Relaxed structures from a DFT study of these cases:
- rutile TiO2 with 1 Ba for Ti and 1 O vacancy in 16 formula units; lowest arrangement found, stress-free
- anatase TiO2 with 1 Ba for Ti and 1 O vacancy in 16 formula units; lowest arrangement found, stress-free
- α-PbO2-type TiO2 with 1 Ba for Ti and 1 O vacancy in 16 formula units; lowest arrangement found, stress-free
- brookite TiO2 with 1 Ba for Ti and 1 O vacancy in 16 formula units; lowest arrangement found, stress-free

They can include metastable forms, forms that only their symmetry keeps from distorting, and reference structures, such as a clean host or a free molecule. Many lattices were held, and may come from another functional. Learned potentials proposed many of the starting structures, and made any amorphous part.

A crystal, started in the rutile structure (1 Ba, 31 O and 15 Ti atoms), relaxed in PBEsol with the lattice free:
47
Lattice="4.6091 4.6293 5.9538 4.4849 4.7105 -5.9204 -4.693 4.7948 -6.0167" pbc="T T T"
O 0.551 8.798 -10.319
Ti 2.041 6.879 -7.54
O 0.787 8.64 -7.436
O 3.171 10.244 -7.292
Ti -0.391 4.8 -5.992
Ti 1.635 9.396 -6.002
O 1.122 6.216 -5.941
O 2.916 8.01 -5.918
Ti 4.396 4.751 -5.626
O 3.247 10.305 -4.566
O -1.234 5.673 -4.455
O 0.747 8.725 -4.515
O 0.665 3.935 -4.415
Ti 1.98 6.931 -4.428
O 5.283 8.691 -4.412
O 3.383 5.684 -4.331
Ti 4.176 9.559 -3.094
O 1.018 6.348 -2.983
O 2.936 8.06 -3.022
O -1.482 3.254 -2.882
O 3.049 3.292 -2.885
Ti -0.432 4.677 -2.917
O 5.604 10.82 -2.852
O 5.742 6.287 -2.844
Ti 4.459 4.785 -2.743
Ti 0.101 9.305 -2.723
O 3.375 5.695 -1.564
Ti 2.183 7.078 -1.552
O 0.743 3.884 -1.534
Ti 6.616 7.38 -1.456
O 5.308 8.612 -1.482
O 3.356 10.381 -1.469
Ti 2.167 2.487 -1.338
O 0.818 8.606 -1.306
O 1.117 6.206 -0.195
O 3.123 8.012 -0.175
Ti 0.038 4.811 -0.045
O 1.166 1.552 0.077
O 2.949 3.272 0.085
O 5.729 6.356 0.081
O 7.606 8.01 0.091
Ba 3.127 5.894 1.237
Ti 2.191 2.3 1.522
Ti 6.631 7.286 1.626
O 5.751 6.15 2.949
O 3.174 3.311 2.965
O 3.578 5.517 4.335

A crystal, started in the rutile structure (1 Ba, 31 O and 15 Ti atoms), relaxed in r2SCAN+rVV10 with the lattice free:
47
Lattice="4.6012 4.6272 5.9723 4.481 4.707 -5.9406 -4.6774 4.7839 -6.0344" pbc="T T T"
O 0.574 8.777 -10.353
Ti 2.041 6.87 -7.564
O 0.787 8.625 -7.451
O 3.167 10.242 -7.314
Ti -0.384 4.793 -6.005
O 1.124 6.206 -5.96
Ti 1.63 9.384 -6.015
O 2.917 8 -5.935
Ti 4.411 4.735 -5.648
O 3.245 10.295 -4.578
O -1.229 5.665 -4.471
O 0.748 8.707 -4.528
O 0.668 3.927 -4.428
Ti 1.989 6.912 -4.442
O 5.288 8.681 -4.43
O 3.383 5.665 -4.349
Ti 4.182 9.544 -3.093
O 1.021 6.336 -2.993
O 2.939 8.044 -3.033
O -1.479 3.259 -2.884
O 3.05 3.286 -2.897
Ti -0.425 4.677 -2.929
O 5.732 6.281 -2.857
O 5.594 10.82 -2.866
Ti 4.459 4.779 -2.754
Ti 0.11 9.296 -2.736
O 3.373 5.682 -1.567
Ti 2.187 7.066 -1.556
O 0.747 3.885 -1.533
Ti 6.611 7.366 -1.468
O 5.303 8.605 -1.494
O 3.353 10.365 -1.479
Ti 2.163 2.485 -1.349
O 0.826 8.596 -1.319
O 1.107 6.211 -0.194
O 3.118 8.01 -0.179
Ti 0.039 4.813 -0.043
O 1.16 1.554 0.076
O 2.953 3.262 0.08
O 5.715 6.353 0.081
O 7.6 8.002 0.088
Ba 3.132 5.898 1.248
Ti 2.181 2.313 1.519
Ti 6.64 7.28 1.624
O 3.17 3.307 2.978
O 5.741 6.15 2.963
O 3.568 5.511 4.356

A crystal, started in the rutile structure (1 Ba, 31 O and 15 Ti atoms), relaxed in LDA with the lattice free:
47
Lattice="4.5532 4.5899 5.9092 4.4419 4.6644 -5.8801 -4.6199 4.7322 -5.9671" pbc="T T T"
O 0.591 8.691 -10.249
Ti 2.038 6.82 -7.483
O 0.808 8.531 -7.382
O 3.133 10.151 -7.238
Ti 1.634 9.306 -5.958
Ti -0.355 4.739 -5.923
O 1.117 6.147 -5.9
O 2.909 7.92 -5.876
Ti 4.356 4.705 -5.599
O 0.755 8.626 -4.481
O 3.204 10.193 -4.54
O 0.67 3.898 -4.385
O -1.214 5.612 -4.423
Ti 1.964 6.865 -4.392
O 5.247 8.597 -4.376
O 3.352 5.618 -4.293
O 0.998 6.277 -2.956
O 2.912 7.97 -3.004
Ti 4.147 9.466 -3.035
O -1.445 3.216 -2.853
O 3.032 3.253 -2.874
Ti -0.409 4.65 -2.904
O 5.677 6.227 -2.828
O 5.549 10.721 -2.845
Ti 4.419 4.732 -2.741
Ti 0.119 9.194 -2.699
O 0.748 3.855 -1.526
O 3.342 5.615 -1.542
Ti 2.171 6.996 -1.533
Ti 6.553 7.29 -1.454
O 5.25 8.532 -1.493
O 3.324 10.272 -1.459
Ti 2.141 2.468 -1.337
O 0.837 8.511 -1.284
O 1.101 6.146 -0.185
O 3.105 7.921 -0.174
Ti 0.038 4.752 -0.032
O 1.143 1.55 0.067
O 2.929 3.249 0.081
O 5.642 6.308 0.074
O 7.53 7.927 0.083
Ba 3.101 5.838 1.24
Ti 2.145 2.314 1.501
Ti 6.58 7.196 1.607
O 3.143 3.284 2.942
O 5.681 6.097 2.93
O 3.542 5.457 4.323

A crystal, started in the columbite structure (1 Ba, 31 O and 15 Ti atoms), loosely relaxed in PBEsol with the lattice free:
47
Lattice="4.5612 5.5107 0.0573 4.5633 -5.5124 -0.0475 -0.0106 -0.0936 -9.9068" pbc="T T T"
O 3.332 -3.359 -9.593
O 7.965 -0.714 -9.519
O 3.168 2.137 -9.531
O 3.296 -0.535 -9.328
Ti 4.55 -4.587 -8.72
Ti 2.216 -1.818 -8.711
Ti 4.447 0.967 -8.698
Ti 6.998 -1.851 -8.389
O 5.784 -3.419 -7.94
O 5.549 -0.754 -7.942
O 0.954 -0.668 -7.84
O 5.723 2.06 -7.811
O 3.267 -2.147 -7.08
O 8.03 0.615 -7.062
O 3.48 0.619 -6.992
O 3.366 3.341 -6.885
Ti 4.499 -1.034 -6.249
Ti 6.78 1.745 -6.249
Ti 2.282 1.693 -6.104
Ti 4.65 4.605 -6.077
O 5.549 0.597 -5.467
O 5.778 -2.186 -5.446
O 5.754 3.35 -5.367
O 0.992 0.601 -5.31
O 3.251 -3.502 -4.618
O 3.474 -0.766 -4.643
O 8.082 -0.714 -4.557
O 3.272 1.982 -4.561
Ti 6.847 -1.905 -3.835
Ti 4.636 0.788 -3.763
Ti 4.441 -4.57 -3.708
Ti 2.216 -1.839 -3.74
O 5.695 -0.68 -3.205
O 5.763 -3.478 -2.861
O 0.928 -0.698 -2.869
O 5.673 2.034 -2.893
O 3.117 -2.236 -2.24
O 3.529 0.484 -2.183
O 7.982 0.617 -2.052
O 3.146 3.352 -1.962
Ti 2.446 1.55 -1.351
Ti 6.766 1.868 -1.255
Ti 4.46 4.552 -1.205
Ba 5.018 -1.499 -0.944
O 0.962 0.77 -0.421
O 5.739 3.511 -0.382
O 5.546 0.881 -0.294

A crystal, started in the columbite structure (1 Ba, 31 O and 15 Ti atoms), relaxed in PBEsol with the lattice free:
47
Lattice="4.5505 5.4708 0.0029 4.6296 -5.5362 -0.054 0.0553 -0.0508 -9.9789" pbc="T T T"
O 3.432 -3.512 -9.55
O 8.241 -0.83 -9.574
O 3.699 -0.758 -9.492
O 3.432 1.966 -9.541
Ti 4.661 -4.717 -8.738
Ti 6.931 -2.023 -8.632
Ti 4.7 0.884 -8.596
Ti 2.405 -1.823 -8.538
O 5.812 -3.436 -8.157
O 1.274 -0.597 -7.982
O 5.826 -0.723 -7.83
O 5.988 2.052 -7.779
O 3.825 0.534 -7.083
O 3.401 3.268 -7.129
O 8.313 0.673 -7.014
O 3.49 -2.111 -6.943
Ti 4.784 -0.914 -6.202
Ti 7.105 1.728 -6.185
Ba 1.737 0.993 -5.871
Ti 4.18 3.567 -5.542
O 5.736 0.699 -5.291
O 5.964 3.468 -5.293
O 5.96 -1.991 -5.249
O 3.523 -3.441 -4.503
O 3.574 -0.588 -4.532
O 8.184 -0.641 -4.471
O 3.575 2.245 -4.44
Ti 6.77 -1.891 -3.555
Ti 2.411 -1.744 -3.575
Ti 4.75 0.895 -3.617
Ti 4.42 -4.633 -3.383
O 5.917 -3.484 -2.965
O 1.086 -0.6 -2.906
O 5.666 -0.646 -2.811
O 5.921 2.1 -2.834
O 3.588 0.672 -2.05
O 3.423 -2.087 -2.018
O 3.363 3.399 -1.993
O 8.047 0.581 -1.926
Ti 4.66 -0.973 -1.061
Ti 2.379 1.743 -1.129
Ti 6.82 1.867 -1.04
Ti 4.566 4.474 -1.05
O 5.922 -2.137 -0.472
O 1.041 0.637 -0.444
O 5.664 0.618 -0.354
O 5.861 3.368 -0.299

A crystal, started in the columbite structure (1 Ba, 31 O and 15 Ti atoms), loosely relaxed in r2SCAN+rVV10 with the lattice free:
47
Lattice="4.5503 5.474 0.0063 4.6256 -5.5363 -0.053 0.0504 -0.053 -9.9876" pbc="T T T"
O 3.427 -3.508 -9.558
O 8.228 -0.824 -9.581
O 3.425 1.971 -9.55
O 3.688 -0.752 -9.503
Ti 4.655 -4.713 -8.747
Ti 6.922 -2.022 -8.641
Ti 4.687 0.89 -8.6
Ti 2.396 -1.821 -8.548
O 5.797 -3.432 -8.154
O 1.264 -0.603 -7.981
O 5.824 -0.72 -7.83
O 5.977 2.057 -7.78
O 3.815 0.527 -7.09
O 3.406 3.26 -7.144
O 3.489 -2.118 -6.952
O 8.297 0.657 -7.012
Ti 4.78 -0.916 -6.208
Ti 7.1 1.727 -6.191
Ba 1.719 0.985 -5.857
Ti 4.177 3.58 -5.562
O 5.959 -1.988 -5.251
O 5.734 0.698 -5.291
O 5.959 3.475 -5.295
O 3.523 -3.435 -4.507
O 3.573 -0.585 -4.528
O 8.181 -0.632 -4.471
O 3.581 2.256 -4.447
Ti 6.769 -1.88 -3.559
Ti 2.412 -1.747 -3.578
Ti 4.744 0.905 -3.622
Ti 4.415 -4.627 -3.384
O 5.913 -3.48 -2.962
O 1.088 -0.6 -2.902
O 5.669 -0.64 -2.807
O 5.914 2.103 -2.827
O 3.585 0.664 -2.05
O 3.425 -2.097 -2.021
O 3.364 3.392 -1.992
O 8.043 0.577 -1.926
Ti 4.655 -0.974 -1.062
Ti 2.377 1.74 -1.134
Ti 6.819 1.86 -1.037
Ti 4.564 4.47 -1.049
O 5.911 -2.139 -0.466
O 1.044 0.633 -0.439
O 5.666 0.616 -0.345
O 5.856 3.364 -0.295

A crystal, started in the columbite structure (1 Ba, 31 O and 15 Ti atoms), loosely relaxed in LDA with the lattice free:
47
Lattice="4.5164 5.4169 0.0121 4.5841 -5.4727 -0.053 0.0441 -0.0581 -9.8962" pbc="T T T"
O 3.384 -3.476 -9.456
O 8.15 -0.821 -9.489
O 3.392 1.943 -9.463
O 3.654 -0.75 -9.409
Ti 4.601 -4.693 -8.65
Ti 6.851 -2.006 -8.57
Ti 2.383 -1.82 -8.466
Ti 4.65 0.873 -8.521
O 5.741 -3.405 -8.085
O 1.244 -0.607 -7.899
O 5.762 -0.711 -7.766
O 5.931 2.024 -7.699
O 3.366 3.209 -7.078
O 3.773 0.525 -7.016
O 3.459 -2.103 -6.884
O 8.236 0.637 -6.924
Ti 4.732 -0.903 -6.145
Ti 7.032 1.709 -6.117
Ba 1.713 0.99 -5.809
Ti 4.142 3.559 -5.517
O 5.915 -1.965 -5.207
O 5.681 0.692 -5.241
O 5.915 3.434 -5.248
O 3.478 -3.384 -4.457
O 3.541 -0.576 -4.493
O 8.107 -0.611 -4.42
O 3.551 2.242 -4.407
Ti 2.387 -1.742 -3.551
Ti 4.693 0.892 -3.583
Ti 6.73 -1.852 -3.528
Ti 4.383 -4.57 -3.348
O 5.869 -3.442 -2.94
O 1.067 -0.595 -2.875
O 5.619 -0.629 -2.781
O 5.867 2.086 -2.799
O 3.394 -2.073 -1.999
O 3.556 0.654 -2.031
O 3.34 3.356 -1.974
O 7.977 0.575 -1.892
Ti 4.614 -0.946 -1.058
Ti 2.345 1.733 -1.118
Ti 6.771 1.856 -1.024
Ti 4.536 4.429 -1.042
O 5.869 -2.116 -0.472
O 1.028 0.628 -0.432
O 5.612 0.616 -0.344
O 5.817 3.341 -0.278

A crystal, started in the brookite structure (1 Ba, 31 O and 15 Ti atoms), loosely relaxed in PBEsol with the lattice free:
47
Lattice="0.0027 5.4661 5.1824 0.0144 5.4521 -5.1675 -9.3518 -0.0146 0.0107" pbc="T T T"
Ti -1.023 4.798 -4.43
O -9.154 6.07 -4.348
O -4.454 6.167 -3.524
Ti -5.84 4.926 -3.273
O -2.412 7.47 -2.766
O -2.023 4.708 -2.727
O -6.698 3.21 -2.433
O -7.049 5.894 -2.304
Ti -3.419 5.831 -1.94
Ti -0.944 3.337 -1.804
O -9.116 1.77 -1.661
O -4.67 4.553 -1.665
Ti -1.356 8.538 -1.561
O -0.004 7.27 -1.545
O -4.348 1.856 -0.975
O -9.153 4.461 -1.039
Ti -8.146 6.061 -0.866
O -4.539 7.262 -0.918
Ti -5.797 3.142 -0.674
Ti -5.896 8.646 -0.725
O -1.909 3.04 -0.214
O -2.476 5.996 -0.203
O -2.443 0.419 -0.134
O -6.955 1.889 -0.12
O -2.193 8.666 -0.021
O -7.141 7.445 0.177
O -6.758 10.171 0.206
O -6.715 4.612 0.26
Ti -3.246 2.153 0.676
Ti -3.695 7.544 0.711
O -4.601 3.434 0.941
O -9.062 6.027 1.015
O -4.756 8.913 1.019
Ba -8.687 3.076 1.256
Ti -1.466 5.901 1.297
O 0.01 8.834 1.594
O -4.509 6.165 1.724
Ti -5.737 4.738 1.873
Ti -7.938 7.556 1.94
O -2.285 7.237 2.26
O -2.01 4.607 2.461
O -7.112 5.904 2.726
O -6.67 3.329 2.831
Ti -3.456 5.885 3.469
O -4.636 4.524 3.617
O -0.072 4.437 4.156
Ti -8.051 5.836 4.42

A crystal, started in the brookite structure (1 Ba, 31 O and 15 Ti atoms), relaxed in PBEsol with the lattice free:
47
Lattice="-0.0201 5.4324 5.1242 -0.0347 5.4908 -5.1862 -9.3127 0.0461 -0.0131" pbc="T T T"
Ti -1.309 5.106 -4.46
O -9.242 6.472 -4.168
O -4.737 6.325 -3.641
Ti -5.966 4.975 -3.402
O -2.702 7.535 -2.89
O -2.147 4.959 -2.716
O -6.897 3.422 -2.426
O -7.345 6.217 -2.398
Ti -1.279 3.364 -1.902
Ti -3.557 6.112 -1.928
O -9.243 2.021 -1.694
O -4.822 4.711 -1.731
Ba -0.758 7.885 -1.347
O -4.544 1.963 -1.036
O -0.113 4.727 -1.034
O -4.7 7.416 -0.999
Ti -5.707 3.307 -0.86
Ti -5.953 8.732 -0.745
Ti -7.915 5.813 -0.629
O -2.582 6.285 -0.317
O -2.517 0.693 -0.219
O -2.124 3.389 -0.2
O -7.076 2.125 0.01
O -7.35 7.619 0.012
O -2.409 9.002 0.078
O -6.941 10.363 0.097
O -6.777 4.761 0.206
Ti -3.519 2.212 0.706
Ti -3.518 7.711 0.659
Ti -1.053 4.713 0.807
O -9.213 6.315 0.802
O -4.764 3.574 0.871
O -4.979 9.004 0.904
O -9.212 3.572 1.528
O -0.181 9.001 1.512
Ti -7.884 2.254 1.572
O -4.602 6.275 1.614
Ti -8.241 7.757 1.842
Ti -5.813 4.962 1.955
O -2.167 4.99 2.243
O -2.588 7.649 2.379
O -6.816 3.337 2.74
O -7.227 6.063 2.685
Ti -3.382 5.961 3.182
O -4.769 4.65 3.5
O -0.184 4.76 4.292
Ti -8.189 6.013 4.322

A crystal, started in the brookite structure (1 Ba, 31 O and 15 Ti atoms), loosely relaxed in r2SCAN+rVV10 with the lattice free:
47
Lattice="-0.0155 5.4335 5.128 -0.0256 5.4866 -5.1846 -9.3143 0.0344 -0.009" pbc="T T T"
Ti -1.294 5.094 -4.459
O -9.239 6.462 -4.162
O -4.729 6.315 -3.635
Ti -5.957 4.98 -3.394
O -2.708 7.53 -2.879
O -2.148 4.953 -2.719
O -6.897 3.418 -2.419
O -7.334 6.21 -2.392
Ti -1.269 3.355 -1.904
Ti -3.549 6.092 -1.913
O -9.239 2.01 -1.688
O -4.817 4.696 -1.724
Ba -0.739 7.878 -1.37
O -4.548 1.947 -1.03
O -0.109 4.731 -1.039
O -4.689 7.397 -0.982
Ti -5.707 3.289 -0.855
Ti -5.942 8.717 -0.737
Ti -7.914 5.797 -0.626
O -2.567 6.259 -0.299
O -2.51 0.696 -0.213
O -2.127 3.392 -0.199
O -7.072 2.11 0.019
O -7.335 7.603 0.026
O -2.401 8.997 0.071
O -6.931 10.344 0.105
O -6.778 4.748 0.21
Ti -3.5 2.217 0.707
Ti -3.506 7.714 0.672
Ti -1.071 4.741 0.804
O -9.214 6.309 0.81
O -4.76 3.571 0.874
O -4.967 8.994 0.914
O -9.21 3.581 1.509
O -0.17 9.002 1.52
Ti -7.892 2.262 1.572
O -4.593 6.267 1.624
Ti -8.219 7.743 1.85
Ti -5.803 4.952 1.954
O -2.165 4.962 2.264
O -2.573 7.634 2.386
O -6.822 3.337 2.747
O -7.219 6.064 2.688
Ti -3.376 5.946 3.196
O -4.764 4.636 3.506
O -0.176 4.764 4.288
Ti -8.181 5.998 4.329

A crystal, started in the brookite structure (1 Ba, 31 O and 15 Ti atoms), loosely relaxed in LDA with the lattice free:
47
Lattice="-0.0113 5.3818 5.0823 -0.0194 5.4307 -5.1343 -9.2327 0.0256 -0.0073" pbc="T T T"
Ti -1.269 5.031 -4.409
O -9.141 6.382 -4.124
O -4.669 6.25 -3.598
Ti -5.906 4.929 -3.349
O -2.664 7.459 -2.839
O -2.125 4.901 -2.688
O -6.833 3.375 -2.397
O -7.262 6.14 -2.376
Ti -1.254 3.318 -1.885
Ti -3.507 6.032 -1.894
O -9.155 1.98 -1.669
O -4.778 4.656 -1.698
Ba -0.726 7.804 -1.349
O -4.499 1.925 -1.021
O -0.109 4.69 -1.04
O -4.628 7.323 -0.968
Ti -5.661 3.257 -0.843
Ti -5.876 8.641 -0.717
Ti -7.846 5.737 -0.622
O -2.519 6.181 -0.285
O -2.489 0.682 -0.205
O -2.108 3.35 -0.196
O -7.009 2.084 0.005
O -7.266 7.523 0.025
O -2.364 8.899 0.079
O -6.855 10.241 0.106
O -6.726 4.684 0.218
Ti -3.465 2.187 0.703
Ti -3.47 7.622 0.671
Ti -1.076 4.705 0.784
O -9.128 6.242 0.799
O -4.72 3.532 0.873
O -4.913 8.898 0.924
O -9.137 3.536 1.494
O -0.165 8.912 1.5
Ti -7.824 2.241 1.554
O -4.546 6.198 1.609
Ti -8.136 7.651 1.826
Ti -5.752 4.889 1.936
O -2.138 4.923 2.246
O -2.548 7.561 2.371
O -6.755 3.293 2.726
O -7.156 5.997 2.655
Ti -3.351 5.891 3.18
O -4.721 4.587 3.488
O -0.174 4.711 4.247
Ti -8.11 5.939 4.29
